Relaxed structures from a DFT study of C on O's site next to Ge on Zr's site in ZrO2 (P21/c); on the O site with 4 Zr at 2.15 to 2.27 Å

They can include metastable forms, forms that only their symmetry keeps from distorting, and reference structures, such as a clean host or a free molecule. Many lattices were held, and may come from another functional. Learned potentials proposed many of the starting structures, and made any amorphous part.

A supercell with the defect (1 C, 1 Ge, 95 O and 47 Zr atoms, charge -2), relaxed in r2SCAN:
144
Lattice="-4.2917 -10.4497 -5.2508 4.2917 -10.4497 5.2508 -11.1685 5.2249 5.2802" pbc="T T T"
O -5.124 -9.028 -2.659
O -4.448 -6.546 -2.516
O -4.626 -11.896 -2.354
O -2.711 -9.684 -2.055
O -2.597 -14.74 -1.849
O -7.83 -9.572 -1.796
O -2.615 -4.339 -1.819
Zr -6.048 -10.648 -1.523
Zr -6.042 -5.45 -1.522
Zr -3.845 -8.112 -1.179
Zr -3.837 -13.295 -1.086
Zr -8.96 -8.052 -1.095
O -2.088 -7.002 -0.859
O -2.185 -17.291 -0.768
O -2.106 -12.149 -0.797
O -12.336 -6.979 -0.797
O -7.247 -6.946 -0.781
O -7.286 -12.139 -0.745
O -0.407 -19.349 -0.321
O -5.4 -14.407 -0.106
O -0.246 -14.379 -0.123
O -10.516 -9.187 -0.102
O -5.392 -9.18 -0.073
O -0.238 -9.187 -0.142
O -10.547 -3.961 -0.093
O -5.4 -3.948 -0.118
O -0.225 -3.947 -0.103
O -10.027 -6.498 0.146
O -4.9 -6.507 0.102
O -4.93 -11.723 0.194
O -3.007 -8.831 0.684
O -3.046 -13.961 0.822
O -8.197 -8.734 0.832
O -13.403 -3.594 0.789
O -8.208 -3.506 0.824
O -3.046 -3.517 0.785
Zr -1.305 -18.105 1.108
Zr -6.491 -12.844 1.124
Zr -1.332 -12.843 1.115
Zr -11.581 -7.674 1.103
Zr -6.475 -7.618 1.114
Zr -1.352 -7.635 1.075
Zr -11.665 -2.399 1.135
Zr -6.487 -2.386 1.116
Zr -1.271 -2.295 1.144
Ge -14.154 -5.142 1.443
Zr -4.233 -15.466 1.539
Zr 0.898 -15.452 1.518
Zr -9.384 -10.247 1.547
Zr -4.255 -10.234 1.537
Zr 0.917 -10.231 1.544
Zr -9.405 -5.007 1.544
Zr -4.236 -4.987 1.5
Zr 0.905 -4.988 1.516
Zr -4.256 0.234 1.535
O -2.557 -6.163 1.814
O -12.64 -6.075 1.814
O -7.682 -6.114 1.838
O -7.704 -0.896 1.844
O -2.526 -16.561 1.854
O -7.697 -11.372 1.888
O -2.547 -11.367 1.852
O -2.59 -0.886 1.857
O -5.807 -14.331 2.526
O -0.659 -14.325 2.512
O -10.942 -9.12 2.531
O -5.828 -9.113 2.537
O -0.699 -9.111 2.485
O -10.976 -3.878 2.536
O -5.817 -3.886 2.502
O -0.656 -3.932 2.512
O -5.848 1.353 2.513
O -5.347 -6.573 2.744
O -0.206 -6.574 2.734
O -5.338 -17.013 2.756
O -10.511 -11.792 2.76
O -5.355 -11.788 2.797
O -0.198 -11.786 2.754
O -10.465 -6.572 2.807
O -10.509 -1.341 2.775
O -5.373 -1.342 2.754
O -8.615 -14.77 3.414
O -3.466 -9.525 3.407
O 1.623 -9.542 3.434
O -8.632 -4.326 3.443
O -3.472 -4.32 3.408
O -8.644 0.903 3.449
O -3.478 -14.779 3.454
O -8.627 -9.565 3.462
Zr -6.919 -15.893 3.741
Zr -1.759 -10.665 3.733
Zr -6.91 -5.444 3.734
Zr -1.761 -5.443 3.717
Zr -6.946 -0.199 3.736
Zr -12.088 -10.672 3.768
Zr -6.923 -10.686 3.785
Zr -12.048 -5.46 3.773
Zr -12.069 -0.208 3.767
Zr -9.874 -13.299 4.149
Zr -4.68 -13.285 4.174
Zr 0.518 -13.271 4.173
Zr -9.818 -8.065 4.185
Zr -4.687 -8.057 4.162
Zr 0.47 -8.039 4.152
Zr -9.835 -2.828 4.169
Zr -4.668 -2.82 4.151
Zr -9.875 2.51 4.243
O -8.137 -12.175 4.515
O 2.211 -12.156 4.45
O -2.979 -12.149 4.475
O -8.108 -6.94 4.475
O -2.979 -6.932 4.457
O -8.125 -1.714 4.473
O -1.119 -9.168 5.127
O -6.246 -3.951 5.121
O -6.254 -9.183 5.167
O -10.92 -11.665 5.389
O -5.797 -11.732 5.42
O -0.633 -11.711 5.376
O -10.93 -6.495 5.411
O -5.772 -6.496 5.369
O -0.648 -6.481 5.376
O -10.945 -1.274 5.397
O -5.784 -1.271 5.391
C -10.827 4.182 5.513
O -3.904 -3.521 6.041
O -9.067 -8.725 6.086
O -3.914 -8.734 6.053
O 1.2 -8.699 6.068
O -9.072 -3.504 6.068
O -8.999 1.69 6.081
Zr -7.353 -7.598 6.399
Zr -2.201 -7.614 6.358
Zr -7.35 -2.388 6.369
Zr -5.123 -10.205 6.83
Zr -5.105 -5.01 6.772
O -8.549 -11.349 7.1
O -8.561 -6.121 7.107
O -3.385 -6.118 7.087
O -8.559 -0.916 7.117
O -6.651 -3.887 7.721
O -6.712 -9.099 7.797
O -6.205 -6.56 7.973
Zr -7.742 -5.387 9.067
